Relaxed structures: Fm-3m Cu(111) on P-62m Pd2Si(0001)

7 cells of Cu(111) on 1 of Pd2Si(0001), with [12-3] along [11-20]; the film is strained by −3.2% and −3.2% in the plane and +1.9% along its normal. The learned potential PET-MAD placed the film on the substrate, for up to three pairs of terminations. DFT then relaxed up to 6 Å on each side of the interface, with the rest of the substrate held and the rest of the film rigid, and the same atoms of each slab alone.

The interface (Cu42Pd24Si12), relaxed in r2SCAN+rVV10:
78
Lattice="6.4656 0 0 -3.2328 5.5994 0 0 0 38.4" pbc="T T F"
Si 0 0.002 6.876
Pd 2.461 0 7.003
Pd 5.233 2.133 7.003
Pd 2.002 3.471 7.005
Si 3.232 1.868 8.46
Si 0 3.735 8.464
Pd 4.737 0.002 8.655
Pd 0.864 1.499 8.652
Pd -2.368 4.103 8.653
Si 0 0 10.368
Pd 2.554 0 10.383
Pd 5.186 2.211 10.383
Pd 1.955 3.389 10.383
Pd 4.753 0 12.091
Pd 0.856 1.483 12.091
Si 3.233 1.867 12.091
Si 0 3.733 12.091
Pd -2.377 4.116 12.091
Si 0 0 13.837
Pd 2.544 0 13.837
Pd -1.272 2.203 13.837
Pd 1.961 3.396 13.837
Si 3.234 1.866 15.533
Si -0.001 3.733 15.513
Pd 4.758 0.008 15.566
Pd 0.863 1.472 15.57
Pd 4.075 4.114 15.565
Pd -1.246 2.227 17.295
Pd 1.92 3.409 17.298
Pd -0.679 5.547 17.297
Si 3.23 5.593 17.309
Si 3.231 1.861 18.913
Pd 4.763 0.02 19.014
Pd 0.871 1.459 19.009
Pd 4.063 4.107 19.013
Si 0.001 3.726 19.067
Cu 2.337 0.782 21.073
Cu 4.623 1.616 21.078
Cu 2.76 3.181 21.08
Cu -3.224 5.594 21.13
Cu 0.447 2.413 21.284
Cu -1.351 4.002 21.28
Cu 0.927 4.764 21.283
Cu 3.702 0.54 23.255
Cu -0.467 1.322 23.276
Cu 1.871 2.13 23.251
Cu 4.163 2.922 23.258
Cu 2.339 4.521 23.274
Cu -1.835 5.351 23.273
Cu 0.012 3.731 23.351
Cu 5.1 0.257 25.368
Cu 0.945 1.071 25.368
Cu 3.257 1.863 25.368
Cu -0.906 2.661 25.385
Cu 1.416 3.458 25.381
Cu 3.726 4.264 25.366
Cu -0.437 5.072 25.384
Cu 2.338 0.791 27.474
Cu 4.647 1.591 27.474
Cu 0.49 2.391 27.474
Cu 2.8 3.191 27.474
Cu -1.357 3.991 27.474
Cu 0.952 4.791 27.474
Cu -3.204 5.591 27.474
Cu 3.72 0.517 29.542
Cu -0.436 1.317 29.542
Cu 1.873 2.117 29.542
Cu 4.182 2.917 29.542
Cu 0.026 3.717 29.542
Cu 2.335 4.517 29.542
Cu -1.821 5.317 29.542
Cu 5.107 0.25 31.616
Cu 0.95 1.05 31.616
Cu 3.26 1.85 31.616
Cu -0.897 2.65 31.616
Cu 1.412 3.45 31.616
Cu 3.721 4.25 31.616
Cu -0.435 5.05 31.616

The strained slab of Fm-3m Cu(111) alone (Cu42), relaxed in r2SCAN+rVV10:
42
Lattice="6.4656 0 0 -3.2328 5.5994 0 0 0 24" pbc="T T F"
Cu 2.312 0.791 6.755
Cu 4.621 1.591 6.755
Cu 0.465 2.391 6.755
Cu 2.774 3.191 6.755
Cu -1.383 3.991 6.755
Cu 0.927 4.791 6.756
Cu 3.236 5.591 6.756
Cu 3.7 0.527 8.845
Cu -0.456 1.327 8.845
Cu 1.853 2.127 8.845
Cu 4.162 2.927 8.845
Cu 0.005 3.727 8.845
Cu 2.315 4.527 8.846
Cu -1.842 5.327 8.845
Cu 5.095 0.262 10.937
Cu 0.939 1.062 10.936
Cu 3.248 1.862 10.936
Cu -0.909 2.662 10.936
Cu 1.401 3.462 10.936
Cu 3.71 4.262 10.937
Cu -0.447 5.062 10.937
Cu 2.325 0.783 13.035
Cu 4.634 1.583 13.035
Cu 0.477 2.383 13.035
Cu 2.787 3.183 13.035
Cu -1.37 3.982 13.035
Cu 0.939 4.782 13.035
Cu -3.217 5.582 13.035
Cu 3.707 0.509 15.104
Cu -0.449 1.309 15.104
Cu 1.86 2.109 15.104
Cu 4.169 2.909 15.104
Cu 0.013 3.709 15.104
Cu 2.322 4.508 15.104
Cu -1.834 5.309 15.104
Cu 5.094 0.242 17.178
Cu 0.937 1.042 17.178
Cu 3.246 1.842 17.178
Cu -0.91 2.642 17.178
Cu 1.399 3.442 17.178
Cu 3.708 4.241 17.178
Cu -0.448 5.041 17.178

The interface (Cu42Pd24Si12), relaxed in r2SCAN+rVV10:
78
Lattice="6.4656 0 0 -3.2328 5.5994 0 0 0 38.4" pbc="T T F"
Pd 0.886 1.543 6.924
Pd -2.342 4.059 6.923
Pd 1.451 5.595 6.925
Si 3.231 1.868 7.194
Si -0.002 3.733 7.22
Si 0 0 8.547
Pd 2.513 0.008 8.654
Pd 5.2 2.173 8.653
Pd 1.981 3.42 8.656
Pd 4.761 0 10.372
Pd 0.851 1.479 10.371
Si 3.231 1.868 10.444
Si 0.001 3.735 10.439
Pd -2.378 4.123 10.371
Si 0 0 12.111
Pd 2.544 0 12.111
Pd -1.272 2.203 12.111
Pd 1.961 3.396 12.111
Pd 4.753 0 13.857
Pd 0.856 1.483 13.857
Si 3.233 1.867 13.857
Si 0 3.733 13.857
Pd -2.377 4.116 13.857
Si 0 0.001 15.573
Pd 2.559 0.01 15.589
Pd 5.174 2.209 15.586
Pd 1.964 3.376 15.586
Pd 0.825 1.473 17.301
Si 3.231 1.866 17.326
Pd -2.373 4.146 17.296
Pd 1.547 5.577 17.297
Si 0.001 3.733 17.39
Pd 2.541 0.049 18.94
Pd 5.147 2.174 18.946
Pd 2.009 3.375 18.947
Si 0.001 0 19.17
Cu 3.232 1.853 20.921
Cu 0.891 2.638 21.107
Cu -1.378 3.486 21.122
Cu 0.49 5.028 21.108
Cu 1.38 0.266 21.19
Cu 5.534 1.038 21.19
Cu 2.791 4.254 21.192
Cu 4.134 0.776 23.204
Cu 1.85 1.591 23.209
Cu -0.466 2.378 23.225
Cu 3.697 3.159 23.207
Cu 1.379 3.973 23.221
Cu -0.927 4.776 23.224
Cu 3.229 5.575 23.272
Cu 2.767 0.502 25.315
Cu 0.466 1.303 25.324
Cu 4.62 2.093 25.315
Cu 2.314 2.902 25.316
Cu 0.001 3.699 25.32
Cu -2.306 4.493 25.323
Cu 1.842 5.298 25.322
Cu 1.398 0.231 27.418
Cu 5.555 1.031 27.418
Cu 3.245 1.831 27.418
Cu 0.936 2.631 27.418
Cu -1.373 3.431 27.418
Cu 2.784 4.231 27.418
Cu 0.474 5.031 27.418
Cu 4.162 0.766 29.487
Cu 1.852 1.565 29.487
Cu -0.457 2.365 29.487
Cu 3.7 3.165 29.487
Cu 1.39 3.965 29.487
Cu -0.919 4.765 29.487
Cu 3.238 5.565 29.487
Cu 2.776 0.5 31.561
Cu 0.467 1.3 31.561
Cu 4.623 2.1 31.561
Cu 2.314 2.9 31.561
Cu 0.005 3.7 31.561
Cu -2.304 4.499 31.561
Cu 1.852 5.299 31.561
